Relaxed point defects in AsInTe3 (R3m)

Each is one defect in a periodic cell, named by the atoms that it adds and removes. Nearby atoms may have rearranged, and its site needn't be the most stable one. Unless it was free, the lattice is the bulk crystal's, which may come from another functional.

One Te vacancy (As10In10Te29, charge +2), loosely relaxed in r2SCAN+rVV10:
49
Lattice="10.6149 -3.6771 0 -4.246 2.4514 -10.4357 0 14.7085 0" pbc="T T T"
Te -2.018 6.177 -10.412
Te 4.268 9.703 -10.389
Te 2.067 13.519 -10.417
As 2.158 3.76 -9.204
As 4.255 7.181 -9.055
As -2.056 10.936 -9.09
As 0.021 7.602 -8.972
As 3.755 0.223 -8.88
As -0.221 14.722 -8.889
As 6.416 3.557 -8.848
As -1.732 4.019 -8.762
As 2.248 11.125 -8.779
As 6.315 10.494 -8.741
Te 6.426 1.161 -7.294
Te 1.898 1.39 -7.301
Te 4.256 4.813 -7.314
Te 0.285 5.08 -7.309
Te -2.091 8.562 -7.299
Te 2.213 8.606 -7.277
Te 0.009 12.274 -7.307
Te 4.331 12.259 -7.254
Te -2.219 15.994 -7.309
Te 6.4 8.282 -7.229
In 8.515 -2.476 -4.577
In 6.37 1.269 -4.563
In 4.215 4.921 -4.562
In -0.039 12.278 -4.553
In 2.217 1.167 -4.546
In -0.077 4.846 -4.541
In 8.521 4.888 -4.517
In 2.054 8.591 -4.533
In 6.341 8.691 -4.463
In 4.197 12.207 -4.506
Te 6.366 -1.227 -3.221
Te 0.049 2.385 -3.196
Te 2.071 6.104 -3.193
Te 6.37 6.147 -3.217
Te 8.49 2.433 -3.115
Te 4.261 2.475 -3.145
Te -0.03 9.838 -3.117
Te 4.178 9.786 -3.068
Te 8.511 9.838 -3.09
Te 2.089 13.475 -3.121
Te 6.443 3.705 -0.152
Te 8.468 -0.067 -0.059
Te 4.233 0.079 -0.057
Te 0.038 7.271 -0.074
Te 4.288 7.397 -0.082
Te 2.062 10.948 -0.009

One Te vacancy (As10In10Te29, charge -2), loosely relaxed in r2SCAN+rVV10:
49
Lattice="10.6149 -3.6771 0 -4.246 2.4514 -10.4357 0 14.7085 0" pbc="T T T"
As 2.064 3.648 -9.001
As 6.39 3.676 -8.98
As -0.077 7.333 -8.98
As 2.151 10.986 -8.961
As -2.15 11.16 -8.979
As 0.049 14.661 -8.985
As 4.264 0.048 -8.943
As -2.221 3.661 -8.884
As 4.259 7.384 -8.942
As 6.256 11.243 -8.806
Te 2.157 1.215 -7.287
Te 6.38 1.257 -7.305
Te -0.025 4.863 -7.252
Te 4.273 4.897 -7.292
Te -2.138 8.595 -7.299
Te 2.104 8.567 -7.276
Te 0.017 12.259 -7.252
Te 4.17 12.277 -7.259
Te 6.365 8.653 -7.244
Te -2.206 15.966 -7.201
In 4.363 4.782 -4.557
In 8.515 4.873 -4.559
In 7.69 -1.968 -4.488
In 6.723 0.782 -4.459
In 2.097 1.183 -4.527
In 0.032 4.846 -4.499
In 2.127 8.572 -4.524
In 6.359 8.573 -4.478
In -0.003 12.429 -4.502
In 4.804 12.177 -4.419
Te 4.418 2.24 -3.301
Te -0.144 2.349 -3.252
Te 2.344 13.39 -3.262
Te 2.204 6.043 -3.193
Te -0.015 9.885 -3.192
Te 8.412 10.078 -3.248
Te 8.594 2.497 -3.081
Te 6.414 6.088 -3.125
Te 4.206 9.696 -3.046
Te 4.29 -0.038 -0.062
Te 8.465 -0.023 -0.074
Te 2.135 3.67 -0.071
Te 6.319 11.072 -0.059
Te -0.002 0.015 -0.039
Te 6.368 3.653 -0.02
Te 4.22 7.311 -0.007
Te 0.018 7.423 -0.031
Te 8.456 7.369 -0.035
Te 2.147 11.038 -0.023

One Te vacancy (As10In10Te29, charge -1, atomic moments summing to 0.6 μB), loosely relaxed in r2SCAN+rVV10:
49
Lattice="10.6149 -3.6771 0 -4.246 2.4514 -10.4357 0 14.7085 0" pbc="T T T"
As 2.059 3.647 -8.998
As 6.39 3.75 -8.967
As -0.073 7.29 -8.984
As 2.118 10.931 -8.998
As 0.054 14.657 -8.993
As 4.259 0.066 -8.944
As -2.214 3.654 -8.903
As 4.251 7.376 -8.923
As -2.156 11.175 -8.949
As 6.276 11.239 -8.812
Te 2.144 1.215 -7.283
Te 6.383 1.266 -7.297
Te -0.03 4.861 -7.263
Te 4.26 4.9 -7.285
Te -2.115 8.602 -7.291
Te 2.108 8.553 -7.278
Te 0.016 12.255 -7.258
Te 6.365 8.654 -7.247
Te 4.186 12.282 -7.249
Te -2.171 15.963 -7.223
In 7.788 -2.02 -4.499
In 6.585 0.781 -4.507
In 2.061 1.185 -4.529
In 4.367 4.797 -4.547
In 8.505 4.834 -4.546
In 0.037 4.873 -4.507
In 6.405 8.544 -4.484
In 2.172 8.62 -4.522
In 4.763 12.24 -4.475
In 0.011 12.398 -4.507
Te 4.37 2.255 -3.269
Te -0.176 2.373 -3.237
Te 2.207 6.08 -3.197
Te -0.012 9.855 -3.18
Te 8.435 10.055 -3.223
Te 2.344 13.405 -3.238
Te 8.52 2.413 -3.107
Te 6.423 6.084 -3.101
Te 4.284 9.76 -3.063
Te 4.281 -0.036 -0.057
Te 8.465 -0.012 -0.06
Te 2.125 3.68 -0.064
Te 6.343 11.077 -0.055
Te -0.009 0.009 -0.034
Te 6.368 3.648 -0.017
Te 4.239 7.316 -0.004
Te 0.013 7.405 -0.035
Te 8.47 7.366 -0.03
Te 2.141 11.033 -0.021

One As vacancy (As9In10Te30, charge -3), loosely relaxed in r2SCAN+rVV10:
49
Lattice="10.6149 -3.6771 0 -4.246 2.4514 -10.4357 0 14.7085 0" pbc="T T T"
Te 2.111 6.071 -10.407
Te 6.356 6.161 -10.389
Te 0.031 9.815 -10.398
Te 4.237 9.769 -10.381
Te 2.179 13.383 -10.433
Te -2.064 13.506 -10.428
As 4.421 -0.038 -9.042
As -0.04 7.248 -8.966
As 6.537 11.238 -8.98
As 6.432 3.536 -8.94
As 2.003 3.65 -8.89
As -2.132 11.032 -8.897
As 2.175 10.997 -8.936
As 0.09 14.732 -8.925
As 4.288 7.371 -8.814
Te -1.966 1.538 -7.552
Te 6.64 1.114 -7.427
Te -0.14 4.812 -7.38
Te 2.227 1.19 -7.255
Te 4.265 4.847 -7.182
Te 2.121 8.529 -7.177
Te -2.098 8.571 -7.246
Te 6.405 8.647 -7.248
Te 0.02 12.267 -7.187
Te 4.341 12.259 -7.242
In 8.332 12.247 -4.818
In 6.182 1.286 -4.727
In 0.058 4.956 -4.65
In 2.003 1.249 -4.532
In 8.441 4.926 -4.51
In 4.174 4.974 -4.473
In 6.327 8.55 -4.515
In 2.085 8.61 -4.458
In -0.083 12.266 -4.47
In 4.209 12.286 -4.514
Te 8.423 2.402 -3.279
Te -0.152 2.47 -3.258
Te 6.352 -1.158 -3.204
Te 8.404 9.887 -3.167
Te 4.163 2.467 -3.132
Te 4.236 9.831 -3.089
Te 2.08 13.498 -3.105
Te 6.336 6.128 -3.048
Te 2.047 6.161 -3.034
Te -0.063 9.82 -3.05
Te -0.005 14.68 -0.106
Te 4.374 -0.138 -0.024
Te 8.598 -0.056 -0.02
Te 2.137 3.685 -0.016

One As vacancy (As9In10Te30, charge -2, atomic moments summing to 0.6 μB), loosely relaxed in r2SCAN+rVV10:
49
Lattice="10.6149 -3.6771 0 -4.246 2.4514 -10.4357 0 14.7085 0" pbc="T T T"
Te 2.085 6.068 -10.417
Te 6.356 6.117 -10.38
Te 0.07 9.769 -10.371
Te 4.279 9.767 -10.368
Te 2.191 13.365 -10.417
As 4.388 0.006 -8.975
As 6.422 3.57 -8.98
As -0.05 7.266 -9.002
As 6.549 11.296 -9.022
As 0.13 14.695 -8.975
As 1.997 3.649 -8.9
As 2.217 10.939 -8.871
As 4.303 7.322 -8.811
As -2.12 10.997 -8.821
Te -1.87 1.639 -7.595
Te 6.633 1.083 -7.42
Te -0.183 4.769 -7.363
Te 6.412 8.645 -7.279
Te 2.22 1.197 -7.25
Te 4.239 4.834 -7.198
Te 2.134 8.503 -7.186
Te -2.11 8.554 -7.228
Te 0.03 12.235 -7.195
Te 4.358 12.27 -7.219
In 8.308 -2.375 -4.842
In 6.188 1.273 -4.715
In 0.047 4.945 -4.627
In 2.006 1.246 -4.516
In 8.435 4.932 -4.486
In 4.17 4.984 -4.48
In 6.32 8.548 -4.544
In 2.072 8.632 -4.459
In -0.08 12.271 -4.472
In 4.214 12.295 -4.484
Te 8.417 2.401 -3.268
Te 6.343 -1.145 -3.155
Te -0.153 2.466 -3.243
Te 8.396 9.928 -3.243
Te 4.167 2.479 -3.146
Te 6.326 6.142 -3.053
Te 4.239 9.82 -3.097
Te 2.069 13.494 -3.094
Te 2.047 6.175 -3.048
Te -0.068 9.83 -3.039
Te 10.553 11.034 -0.131
Te 4.369 -0.165 -0.039
Te 8.579 -0.047 -0.014
Te 2.119 3.693 -0.037
Te 2.194 11.017 -0.005

One In vacancy (As10In9Te30, charge -3), relaxed in r2SCAN+rVV10:
49
Lattice="10.6149 -3.6771 0 -4.246 2.4514 -10.4357 0 14.7085 0" pbc="T T T"
Te 6.365 6.121 -10.416
Te 2.117 13.511 -10.431
As 0.017 7.316 -9.056
As 6.432 11.1 -9.107
As -2.075 3.623 -8.976
As 4.205 7.405 -8.984
As -2.217 11.106 -8.987
As 4.027 0.142 -8.882
As 2.17 3.51 -8.9
As 6.401 3.642 -8.793
As 2.114 11.11 -8.828
As 0.161 14.823 -8.817
Te 6.389 1.176 -7.254
Te 0.065 4.886 -7.317
Te 2.108 8.61 -7.272
Te 6.353 8.622 -7.272
Te 4.299 12.314 -7.274
Te -2.111 15.914 -7.298
Te 2.16 1.238 -7.185
Te 4.259 4.899 -7.233
Te -2.085 8.544 -7.249
Te 0.003 12.296 -7.189
In -0.037 4.774 -4.551
In 6.375 8.541 -4.551
In 8.558 -2.366 -4.523
In 6.224 1.302 -4.489
In 4.213 4.752 -4.469
In 8.439 4.857 -4.518
In 2.113 8.589 -4.527
In 4.089 12.348 -4.521
In 0.128 12.349 -4.429
Te 0.301 2.262 -3.504
Te 6.353 -1.229 -3.212
Te 4.072 2.346 -3.159
Te 8.493 2.393 -3.153
Te 2.084 6.116 -3.191
Te -0.044 9.79 -3.161
Te 4.261 9.813 -3.183
Te 8.477 9.827 -3.177
Te 6.333 6.111 -3.128
Te 2.143 13.6 -3.054
Te 6.398 3.697 -0.065
Te 2.134 10.961 -0.052
Te 0.089 14.653 -0.102
Te 4.317 -0.029 -0.023
Te 8.524 -0.012 -0.039
Te 2.128 3.65 -0.041
Te 4.247 7.393 -0.009
Te 8.463 7.37 -0.03

One interstitial Te atom (As10In10Te31, charge -2), relaxed in r2SCAN+rVV10:
51
Lattice="10.6149 -3.6771 0 -4.246 2.4514 -10.4357 0 14.7085 0" pbc="T T T"
Te 0.046 2.596 -10.433
Te 2.198 13.559 -10.365
As -2.094 10.856 -9.365
As 6.374 11.401 -9.388
As -0.011 7.455 -9.159
As 6.339 3.798 -9.07
As -1.954 3.838 -8.953
As -0.244 14.379 -9.038
As 4.33 0.224 -8.859
As 2.053 3.697 -8.858
As 4.11 7.402 -8.864
As 2.652 11.34 -8.864
Te 6.269 8.652 -7.57
Te 4.781 12.262 -7.444
Te -2.153 16.034 -7.446
Te -0.012 5.032 -7.296
Te 4.249 5.014 -7.321
Te 2.1 8.621 -7.308
Te -2.096 8.652 -7.335
Te -1.016 12.409 -7.316
Te 1.966 1.307 -7.161
Te 6.43 1.329 -7.236
Te 1.601 12.401 -6.18
In 6.166 8.52 -4.835
In 8.305 12.242 -4.688
In -0.186 4.82 -4.572
In 8.319 4.848 -4.621
In 4.078 4.87 -4.573
In 2.064 8.526 -4.551
In 6.135 1.146 -4.533
In 1.984 1.032 -4.397
In 3.92 12.312 -4.382
In 0.105 12.257 -3.821
Te 8.257 9.777 -3.294
Te -0.22 2.403 -3.183
Te 8.303 2.402 -3.207
Te 1.949 6.051 -3.162
Te 6.237 6.139 -3.241
Te 6.27 -1.273 -3.122
Te 4.099 2.463 -3.112
Te -0.135 9.567 -3.056
Te 4.218 9.69 -3.147
Te 2.097 13.62 -2.408
Te 2.223 10.742 -0.337
Te 10.386 3.52 -0.213
Te 4.286 7.256 -0.199
Te 10.466 -3.288 -0.139
Te 6.287 3.658 -0.077
Te 2.07 3.763 -0.092
Te 8.485 7.468 -0.141
Te 8.413 0.044 -0.012

One interstitial Te atom (As10In10Te31, charge -1, atomic moments summing to 0.6 μB), relaxed in r2SCAN+rVV10:
51
Lattice="10.6149 -3.6771 0 -4.246 2.4514 -10.4357 0 14.7085 0" pbc="T T T"
Te 2.15 13.539 -10.367
As -2.114 10.922 -9.358
As 6.374 11.215 -9.151
As 6.347 3.774 -9.086
As -0.043 7.448 -9.089
As -2.005 3.796 -9.009
As 4.075 7.348 -8.961
As -0.216 14.533 -9.036
As 4.294 0.199 -8.923
As 2.09 3.698 -8.873
As 2.561 11.266 -8.844
Te 6.231 8.612 -7.48
Te -2.119 8.679 -7.378
Te 4.659 12.308 -7.362
Te -2.171 16.066 -7.405
Te 6.424 1.325 -7.299
Te 0.002 4.994 -7.302
Te 4.271 4.985 -7.334
Te 2.11 8.599 -7.317
Te -1.142 12.525 -7.27
Te 2.027 1.283 -7.233
Te 1.432 12.341 -6.222
In 6.221 8.555 -4.744
In 6.184 1.165 -4.585
In -0.142 4.836 -4.566
In 4.102 4.911 -4.59
In 8.347 4.862 -4.648
In 2.036 8.524 -4.56
In 8.365 12.245 -4.645
In 2.028 1.106 -4.466
In 3.947 12.251 -4.43
In 0.063 12.238 -3.811
Te 6.259 -1.273 -3.187
Te -0.146 2.406 -3.17
Te 8.331 2.414 -3.23
Te 4.146 2.481 -3.165
Te 6.272 6.142 -3.242
Te 4.19 9.703 -3.157
Te 8.274 9.819 -3.198
Te 1.983 6.071 -3.15
Te -0.14 9.557 -3.032
Te 2.151 13.646 -2.566
Te 2.17 10.903 -0.287
Te 10.409 3.531 -0.226
Te 10.553 -3.489 -0.091
Te 6.289 3.656 -0.073
Te 2.095 3.752 -0.112
Te 4.307 7.329 -0.117
Te 8.47 7.442 -0.106
Te 8.43 0.026 -0.049
Te 4.313 0.118 -0.011

One interstitial As atom (As11In10Te30, charge +5), loosely relaxed in r2SCAN+rVV10:
51
Lattice="10.6149 -3.6771 0 -4.246 2.4514 -10.4357 0 14.7085 0" pbc="T T T"
Te 4.189 9.598 -10.367
Te 0.12 9.852 -10.396
Te -2.249 13.528 -10.421
Te 2.145 13.488 -10.358
As 2.193 3.52 -9.137
As 6.534 3.632 -9.018
As 4.359 6.8 -8.999
As -0.474 15.092 -9.011
As 0.137 7.538 -8.898
As -1.904 11.061 -8.912
As 4.223 0.111 -8.843
As -1.808 4.159 -8.796
As 6.222 10.714 -8.717
As 2.101 10.892 -8.577
Te -2.38 16.131 -7.379
Te 2.066 1.244 -7.341
Te 6.469 1.24 -7.287
Te 4.29 4.605 -7.316
Te 0.289 4.999 -7.334
Te 6.444 8.43 -7.273
Te -2.041 8.605 -7.303
Te 0.102 12.414 -7.325
Te 2.274 8.499 -7.199
Te 4.259 12.239 -7.118
In 8.531 -2.296 -4.612
In 2.174 1.257 -4.587
In -0.144 4.907 -4.566
In 5.983 8.593 -4.557
In 0.211 12.043 -4.59
In 6.341 1.248 -4.509
In 8.448 4.93 -4.533
In 4.182 4.98 -4.538
In 1.969 8.652 -4.423
In 4.222 12.273 -4.362
Te 8.444 9.735 -3.592
Te 0.039 2.458 -3.186
Te 4.242 2.504 -3.162
Te 2.021 6.122 -3.198
Te 6.322 6.173 -3.171
Te 6.419 -1.214 -3.115
Te 8.443 2.482 -3.122
Te 2.054 13.554 -3.114
Te -0.125 9.806 -2.976
Te 4.107 9.842 -2.947
As 8.418 9.726 -0.884
Te 8.585 -0.101 -0.053
Te 4.177 0.085 -0.145
Te 6.493 3.583 -0.102
Te 2.293 3.8 -0.058
Te 0.078 7.227 -0.08
Te 10.48 10.996 -0.077

One interstitial As atom (As11In10Te30, charge +3), loosely relaxed in r2SCAN+rVV10:
51
Lattice="10.6149 -3.6771 0 -4.246 2.4514 -10.4357 0 14.7085 0" pbc="T T T"
Te 2.215 13.362 -10.351
Te 0.166 9.752 -10.315
Te 4.096 9.832 -10.32
As 2.179 3.303 -9.07
As -0.031 14.59 -9.086
As -1.999 3.702 -9.032
As 6.792 3.761 -8.943
As 4.217 6.78 -8.914
As -2.318 11.313 -8.895
As 6.496 11.343 -8.914
As 4.557 0.171 -8.85
As 0.282 7.005 -8.831
As 2.201 10.882 -8.436
Te 6.226 8.672 -7.463
Te -1.886 8.667 -7.36
Te -2.009 15.958 -7.39
Te 2.166 1.043 -7.325
Te 6.589 1.292 -7.298
Te 4.351 4.575 -7.341
Te 0.137 4.749 -7.253
Te -0.084 12.279 -7.248
Te 4.362 12.3 -7.18
Te 2.266 8.404 -7.117
In 6.345 8.646 -4.728
In 8.328 -2.305 -4.623
In 2.02 1.315 -4.587
In 8.362 4.889 -4.632
In 4.018 5.093 -4.64
In 6.217 1.256 -4.537
In -0.11 5.045 -4.506
In -0.096 12.331 -4.504
In 1.898 8.672 -4.399
In 4.166 12.323 -4.447
Te 4.137 2.595 -3.254
Te 6.254 6.181 -3.327
Te 8.381 9.953 -3.252
Te -0.113 2.519 -3.241
Te 8.349 2.5 -3.15
Te 4.199 9.797 -3.238
Te 6.293 -1.158 -3.092
Te -0.245 9.89 -3.099
Te 2.029 13.567 -3.145
Te 2.006 6.203 -3.04
As 6.332 8.507 -1.203
Te 4.282 -0.121 -0.139
Te 8.568 -0.112 -0.057
Te 0.112 0.136 -0.062
Te 6.414 3.423 -0.076
Te 2.339 3.681 -0.056
Te 2.068 11.082 -0.109
Te 0.003 7.324 -0.046

One interstitial As atom (As11In10Te30, charge +4, atomic moments summing to 0.6 μB), loosely relaxed in r2SCAN+rVV10:
51
Lattice="10.6149 -3.6771 0 -4.246 2.4514 -10.4357 0 14.7085 0" pbc="T T T"
Te 0.123 9.846 -10.411
Te -2.212 13.513 -10.422
Te 2.184 13.485 -10.371
Te 4.203 9.528 -10.305
As 2.203 3.526 -9.084
As 6.525 3.641 -8.996
As 4.339 6.836 -8.973
As -0.417 15.079 -8.961
As 0.102 7.526 -8.918
As -1.888 11.082 -8.928
As 4.233 0.087 -8.849
As -1.8 4.101 -8.805
As 6.222 10.667 -8.75
As 2.126 10.868 -8.606
Te -2.36 16.154 -7.399
Te 2.03 1.221 -7.327
Te 6.483 1.233 -7.283
Te 4.295 4.594 -7.28
Te 0.276 5.016 -7.321
Te 6.44 8.366 -7.293
Te -2.045 8.621 -7.295
Te 0.11 12.407 -7.348
Te 2.249 8.488 -7.179
Te 4.269 12.21 -7.137
In 8.535 -2.24 -4.652
In 2.147 1.264 -4.583
In 6.011 8.595 -4.586
In 0.151 12.085 -4.614
In 6.328 1.271 -4.517
In -0.135 4.921 -4.55
In 8.451 4.925 -4.531
In 4.172 4.976 -4.514
In 1.971 8.676 -4.418
In 4.228 12.276 -4.386
Te 8.436 9.818 -3.71
Te 0.025 2.467 -3.165
Te 4.22 2.495 -3.152
Te 2.023 6.149 -3.179
Te 6.324 6.181 -3.174
Te 6.415 -1.197 -3.132
Te 8.435 2.483 -3.111
Te 2.044 13.543 -3.138
Te -0.137 9.841 -2.99
Te 4.135 9.84 -2.967
As 8.441 9.683 -0.943
Te 4.196 0.092 -0.097
Te 6.458 3.576 -0.068
Te 0.057 7.244 -0.054
Te 8.58 -0.1 -0.039
Te 2.293 3.806 -0.033
Te 10.472 10.995 -0.039

One interstitial In atom (As10In11Te30, charge +3), loosely relaxed in r2SCAN+rVV10:
51
Lattice="10.6149 -3.6771 0 -4.246 2.4514 -10.4357 0 14.7085 0" pbc="T T T"
Te 4.21 9.657 -10.423
Te -2.212 13.523 -10.429
Te 6.334 13.468 -10.41
Te 2.054 13.509 -10.347
As 2.195 3.548 -9.088
As 6.532 3.607 -8.968
As -2.057 10.966 -8.97
As 0.198 7.536 -8.933
As 6.231 10.831 -8.927
As 4.223 0.031 -8.822
As -1.793 4.102 -8.767
As 4.34 6.875 -8.775
As -0.381 15.052 -8.848
As 2.021 11.135 -8.726
Te -2.327 16.171 -7.363
Te 2.036 1.219 -7.281
Te 4.296 4.633 -7.253
Te 0.268 5.028 -7.292
Te 6.376 8.429 -7.35
Te -2.017 8.575 -7.29
Te -0.027 12.372 -7.32
Te 6.457 1.213 -7.238
Te 2.289 8.599 -7.233
Te 4.236 12.248 -7.172
In 8.555 -2.274 -4.636
In 6.018 8.521 -4.634
In 0.309 12.029 -4.631
In 2.131 1.235 -4.545
In 6.342 1.24 -4.477
In -0.13 4.897 -4.529
In 8.447 4.941 -4.531
In 4.185 4.955 -4.479
In 1.984 8.574 -4.487
In 4.237 12.274 -4.424
Te 8.497 9.723 -3.883
Te 6.425 -1.253 -3.113
Te 0.015 2.448 -3.119
Te 4.223 2.47 -3.129
Te 8.445 2.488 -3.099
Te 2.029 6.107 -3.136
Te 6.33 6.166 -3.128
Te 2.088 13.523 -3.075
Te -0.08 9.794 -3.017
Te 4.14 9.81 -3.046
In 8.415 9.75 -1.127
Te 8.569 -0.099 -0.026
Te 4.208 0.091 -0.037
Te 6.452 3.581 -0.033
Te 2.286 3.799 -0.013
Te 0.034 7.235 -0.002
Te 4.328 7.406 -0.006

One interstitial In atom (As10In11Te30, charge +1), loosely relaxed in r2SCAN+rVV10:
51
Lattice="10.6149 -3.6771 0 -4.246 2.4514 -10.4357 0 14.7085 0" pbc="T T T"
Te -4.127 9.739 -10.433
As 6.674 11.195 -9.165
As 0.012 7.228 -9.083
As -1.974 3.689 -8.96
As 2.306 3.842 -8.989
As 4.603 7.492 -9.035
As -2.089 10.898 -9.041
As 0.176 14.958 -8.957
As 4.329 0.229 -8.936
As 6.503 3.615 -8.761
As 2.197 11.141 -8.25
Te 2.245 8.605 -7.396
Te 6.568 8.697 -7.404
Te 2.239 1.347 -7.272
Te 0.129 4.888 -7.341
Te 4.354 4.99 -7.285
Te 4.377 12.315 -7.259
Te -2.023 16.003 -7.268
Te 6.533 1.236 -7.199
Te -1.989 8.549 -7.231
Te 0.06 12.321 -7.213
In 6.128 8.375 -4.721
In 1.869 8.575 -4.656
In 4.026 4.749 -4.578
In -0.217 4.817 -4.609
In 1.962 1.096 -4.528
In 6.188 1.252 -4.473
In 8.368 4.846 -4.487
In 4.073 12.235 -4.501
In 8.303 12.201 -4.537
In -0.091 12.146 -4.447
Te 1.922 6.087 -3.32
Te 4.089 9.698 -3.275
Te 8.26 9.671 -3.287
Te 6.213 -1.231 -3.159
Te -0.147 2.38 -3.179
Te 6.167 6.009 -3.18
Te 4.041 2.382 -3.078
Te 8.382 2.389 -3.095
Te -0.116 9.712 -3.047
Te 1.992 13.408 -3.038
In 6.336 8.638 -0.882
Te 3.938 7.06 -0.228
Te 0.093 0.085 -0.101
Te 6.438 3.673 -0.103
Te 8.868 7.256 -0.132
Te 2.292 11.046 -0.066
Te 4.298 0.084 -0.032
Te 8.657 0.062 0
Te 2.133 3.643 -0.01
Te 6.451 11.453 -0.021

One interstitial In atom (As10In11Te30, charge +2, atomic moments summing to 0.6 μB), loosely relaxed in r2SCAN+rVV10:
51
Lattice="10.6149 -3.6771 0 -4.246 2.4514 -10.4357 0 14.7085 0" pbc="T T T"
As 0.023 7.234 -9.17
As 4.477 7.424 -9.056
As 6.663 11.228 -9.1
As 4.375 0.209 -8.957
As -1.952 3.707 -9
As 2.305 3.754 -8.994
As -2.184 10.957 -9.034
As 0.152 14.902 -9.03
As 6.503 3.642 -8.814
As 2.166 11.073 -7.957
Te 0.151 4.911 -7.39
Te 6.481 8.67 -7.385
Te 6.53 1.241 -7.286
Te 2.224 1.298 -7.31
Te 4.355 4.935 -7.314
Te 2.213 8.535 -7.275
Te -1.99 8.565 -7.323
Te -2.009 16.004 -7.305
Te 4.357 12.296 -7.172
Te -0.004 12.303 -7.148
In -0.216 4.831 -4.658
In 6.214 8.425 -4.661
In 1.981 1.142 -4.558
In 6.178 1.267 -4.552
In 4.067 4.798 -4.582
In 8.354 4.868 -4.574
In 8.3 12.192 -4.557
In 1.971 8.547 -4.517
In -0.086 12.187 -4.38
In 4.1 12.237 -4.418
Te 1.931 6.036 -3.276
Te 6.255 -1.179 -3.183
Te -0.147 2.396 -3.223
Te 8.37 2.411 -3.182
Te 6.205 6.03 -3.186
Te 4.162 9.717 -3.187
Te 8.294 9.715 -3.2
Te 4.072 2.404 -3.117
Te -0.122 9.702 -3.105
Te 2.013 13.463 -3.034
In 6.347 8.626 -0.374
Te 3.937 7.124 -0.327
Te 8.828 7.243 -0.186
Te 6.446 11.461 -0.189
Te 4.323 0.037 -0.069
Te 0.106 0.087 -0.108
Te 2.165 3.647 -0.077
Te 6.466 3.627 -0.143
Te 2.21 11.077 -0.088
Te 8.642 0.009 -0.044
Te 0.058 7.31 -0.039

As in place of one In atom (As11In9Te30, charge +2), relaxed in r2SCAN+rVV10:
50
Lattice="10.6149 -3.6771 0 -4.246 2.4514 -10.4357 0 14.7085 0" pbc="T T T"
Te 2.277 13.403 -10.411
Te 0.013 2.397 -10.31
Te -4.008 16.877 -10.338
As 6.557 3.709 -9.487
As 6.481 10.64 -9.115
As -0.079 7.599 -9.023
As -1.959 11.062 -8.977
As 1.766 3.93 -8.851
As 2.343 10.925 -8.927
As 4.325 7.033 -8.759
As 0.494 14.645 -8.815
As 4.678 -0.472 -8.73
As -2.042 3.138 -8.533
Te -2.126 8.593 -7.387
Te 6.547 1.133 -7.263
Te 2.543 1.17 -7.274
Te 4.373 4.715 -7.308
Te 6.452 8.337 -7.27
Te 2.243 8.53 -7.288
Te 0.147 12.176 -7.278
Te -0.163 4.987 -7.157
Te 4.483 12.037 -7.19
Te -1.87 15.664 -6.988
As 1.731 1.392 -4.842
In 6.15 1.27 -4.564
In 8.441 5.025 -4.627
In 4.024 5.118 -4.623
In 1.94 8.71 -4.575
In -0.214 12.411 -4.569
In 6.202 8.685 -4.519
In 4.052 12.464 -4.483
In -0.122 4.932 -4.353
In 8.272 -2.208 -4.31
Te 3.79 2.461 -3.479
Te 1.911 13.851 -3.289
Te 8.273 2.581 -3.207
Te 6.256 6.148 -3.219
Te 4.082 9.946 -3.182
Te 2.003 6.301 -3.085
Te 8.327 9.918 -3.111
Te -0.124 9.969 -3.147
Te 6.116 -1.058 -2.955
Te -0.214 2.587 -2.679
Te 8.924 -0.13 -0.474
Te 2.308 3.837 -0.183
Te 8.571 7.251 -0.055
Te 0.053 7.426 -0.116
Te 4.395 7.418 -0.059
Te 2.236 11.002 -0.096
Te 6.315 3.532 -0.025

In in place of one Te atom (As10In11Te29, charge +1), loosely relaxed in r2SCAN+rVV10:
50
Lattice="10.6149 -3.6771 0 -4.246 2.4514 -10.4357 0 14.7085 0" pbc="T T T"
Te -2.173 6.107 -10.363
Te 0.138 9.605 -10.367
Te -1.91 13.422 -10.414
Te 4.366 9.689 -10.31
Te -4.015 9.898 -10.349
As 2.04 3.504 -9.765
As 3.943 0.406 -9.387
As 0.137 14.766 -9.32
As 0.034 6.988 -9.054
As -1.709 11.077 -8.935
As 6.274 11.381 -8.776
As -2.312 3.71 -8.653
As 4.872 7.565 -8.749
As 6.693 3.944 -8.614
As 2.23 10.596 -8.592
In 2.792 2.06 -7.428
Te 0.098 4.593 -7.264
Te 0.253 12.277 -7.254
Te 4.157 12.403 -7.289
Te 6.325 1.334 -7.202
Te 2.268 8.341 -7.168
Te -1.873 8.595 -7.18
Te 6.752 8.734 -7.199
Te -2.077 15.955 -7.22
Te 4.213 4.676 -7.121
In 2.005 1.257 -4.83
In 8.326 -2.419 -4.48
In -0.14 4.899 -4.548
In 8.254 4.887 -4.458
In 6.102 8.502 -4.517
In -0.196 12.202 -4.547
In 4.15 12.171 -4.546
In 6.241 1.197 -4.438
In 4.125 4.791 -4.381
In 1.954 8.655 -4.44
Te 1.99 13.505 -3.327
Te -0.051 2.396 -3.213
Te 8.306 9.766 -3.199
Te 6.202 -1.261 -3.092
Te 4.06 2.328 -3.069
Te 8.392 2.431 -3.096
Te 1.985 6.134 -3.148
Te -0.199 9.795 -3.076
Te 6.209 6.108 -3.006
Te 4.112 9.792 -3.019
Te 8.505 0.073 -0.453
Te 4.04 -0.069 -0.292
Te 6.293 3.614 -0.177
Te 6.389 11.139 -0.18
Te 0.047 14.636 -0.015
